Relaxed structures from a DFT study of the aqueous equilibrium [Ge(OH)4] + C2H4O3 ⇌ [Ge(C2H2O3)(OH)2(H2O)] + H2O; ligand, in any protonation state: glycolate

They can include metastable forms and fragments. Learned potentials proposed many of the starting structures.

A dissolved species (2 C, 1 Ge, 6 H and 6 O atoms, singlet), relaxed in B3LYP-D4 in a continuum of water:
15
pbc="F F F"
Ge -0.313 0.59 -0.086
O 0.513 -0.837 0.638
C 1.142 -1.678 -0.314
C 0.977 -1.131 -1.727
O 0.288 -0.018 -1.787
O 1.448 -1.688 -2.71
H 2.221 -1.761 -0.1
H 0.704 -2.69 -0.284
O 0.497 2.164 -0.238
O -0.753 1.017 1.917
O -2.03 0.503 -0.539
H 0.379 2.733 0.54
H -1.386 1.738 2.083
H -1.062 0.255 2.439
H -2.624 0.803 0.167

A dissolved species (2 C, 1 Ge, 6 H and 6 O atoms, singlet), relaxed in B3LYP-D4 in a continuum of water:
15
pbc="F F F"
Ge 1.27 -0.756 -0.214
O 0.02 -0.057 -1.276
C -1.269 0.308 -0.841
C -1.239 1.232 0.359
O -0.232 1.467 1.001
O -2.435 1.729 0.648
H -1.784 0.82 -1.668
H -1.878 -0.571 -0.562
O 0.381 -1.678 1.018
O 2.456 0.402 0.409
O 2.312 -1.761 -1.237
H -2.386 2.288 1.448
H 0.962 -2.053 1.7
H 1.993 1.125 0.866
H 1.83 -2.495 -1.651

A dissolved species (2 C, 1 Ge, 8 H and 7 O atoms, singlet), relaxed in B3LYP-D4 in a continuum of water:
18
pbc="F F F"
Ge -0.026 -1.121 -0.462
O 0.247 3.8 1.557
C 0.624 2.95 0.495
C 0.099 1.541 0.684
O 0.419 0.723 -0.274
O -0.569 1.251 1.679
H 0.237 3.329 -0.467
H 1.723 2.892 0.408
O -0.435 -3.234 -0.716
O -0.861 -0.779 -1.996
O -0.967 -1.359 1.026
O 1.699 -1.554 -0.522
H -0.266 3.265 2.189
H -0.206 -3.619 -1.58
H -1.356 -3.496 -0.541
H -1.213 -1.58 -2.417
H -0.991 -0.494 1.497
H 1.841 -2.513 -0.56

A dissolved species (2 C, 1 Ge, 8 H and 7 O atoms, singlet), relaxed in B3LYP-D4 in a continuum of water:
18
pbc="F F F"
Ge 0.201 -0.047 -0.664
O -0.367 -0.948 0.834
C -1.628 -0.527 1.298
C -2.239 0.529 0.383
O -1.476 0.876 -0.62
O -3.351 1.008 0.582
H -2.333 -1.375 1.348
H -1.556 -0.087 2.31
O -0.294 -1.214 -1.968
O 1.98 -1.03 -0.314
O 1.095 1.183 -1.651
O 0.886 1.396 0.892
H 2.776 -0.476 -0.414
H 1.006 0.951 -2.589
H 0.462 -1.714 -2.31
H 2.04 -1.457 0.559
H 1.175 0.968 1.715
H 1.622 1.963 0.609

A dissolved species with 12 outer waters (2 C, 1 Ge, 30 H and 18 O atoms, singlet), relaxed in B3LYP-D4 in a continuum of water:
51
pbc="F F F"
Ge 1.323 -1.031 0.377
O 2.153 -2.525 0.987
C 2.441 -3.502 0.002
C 1.992 -3.029 -1.372
O 1.457 -1.849 -1.379
O 2.132 -3.723 -2.382
H 3.525 -3.702 -0.037
H 1.92 -4.446 0.231
O 2.22 0.395 -0.229
O 1.408 -0.367 2.24
O -0.449 -1.055 0.281
H 2.183 1.155 0.393
H 1.473 0.637 2.268
H 0.639 -0.641 2.839
H -0.927 -0.495 0.947
O -1.995 5.263 1.765
H -1.342 5.982 1.744
H -2.356 5.291 2.666
O 1.624 2.187 1.827
H 0.717 2.548 1.614
H 2.086 2.845 2.367
O -4.011 0.18 -0.035
H -3.412 0.075 -0.807
H -4.508 0.993 -0.211
O 0.416 -3.607 2.98
H 1.063 -3.282 2.321
H -0.058 -2.798 3.254
O -0.306 -0.257 -4.049
H 0.141 -1.114 -4.239
H 0.372 0.306 -3.615
O -1.051 2.387 -1.533
H -1.488 1.508 -1.615
H -0.163 2.225 -1.923
O -0.856 2.821 1.132
H -0.922 2.717 0.144
H -1.26 3.693 1.353
O -1.945 -0.246 -1.857
H -1.35 -0.611 -1.16
H -1.437 -0.336 -2.701
O -0.682 -1.039 3.659
H -0.71 -0.71 4.57
H -1.334 -0.501 3.144
O 0.937 -2.674 -4.651
H 1.36 -3.061 -3.846
H 0.288 -3.336 -4.934
O -2.037 0.477 1.884
H -2.817 0.387 1.285
H -1.659 1.371 1.692
O 1.368 1.464 -2.603
H 2.086 1.975 -3.006
H 1.749 1.057 -1.786

A dissolved species with 12 outer waters (2 C, 1 Ge, 30 H and 18 O atoms, singlet), relaxed in B3LYP-D4 in a continuum of water:
51
pbc="F F F"
Ge -0.327 -0.131 -1.115
O -1.507 0.526 -2.349
C -2.372 1.587 -2.007
C -2.351 1.789 -0.513
O -1.652 1.01 0.154
O -3.019 2.76 0.004
H -2.06 2.527 -2.492
H -3.405 1.362 -2.321
O -0.848 -1.455 -0.031
O 0.928 1.005 -0.516
O 0.751 -0.974 -2.298
H -2.742 2.878 1.027
H -0.199 -2.203 -0.016
H 0.667 1.454 0.333
H 0.294 -1.729 -2.748
O 1.074 3.218 -2.221
H 1.971 3.577 -2.159
H 1.074 2.441 -1.619
O 3.115 -0.206 0.659
H 3.335 -0.937 0.044
H 2.356 0.237 0.212
O 1.044 -3.417 0.341
H 0.858 -4.355 0.189
H 1.784 -3.179 -0.269
O -2.193 3.042 2.359
H -2.469 2.245 2.886
H -1.224 2.907 2.249
O -0.57 -3.066 -3.479
H -0.233 -3.284 -4.361
H -1.425 -2.594 -3.637
O 1.887 -1.864 2.568
H 1.59 -2.557 1.94
H 2.355 -1.227 1.979
O -2.741 0.713 3.653
H -2.73 0.742 4.621
H -1.938 0.201 3.398
O 2.909 -2.227 -1.257
H 3.46 -2.617 -1.951
H 2.179 -1.736 -1.722
O -2.824 -1.52 -3.642
H -2.383 -0.744 -3.222
H -3.061 -1.224 -4.534
O 0.427 2.001 1.98
H 1.353 2.029 2.315
H 0.086 1.118 2.265
O -0.527 -0.539 2.593
H -0.77 -0.849 1.69
H 0.322 -1.014 2.769
O 3.135 1.794 2.655
H 3.316 1.044 2.051
H 3.3 1.443 3.544
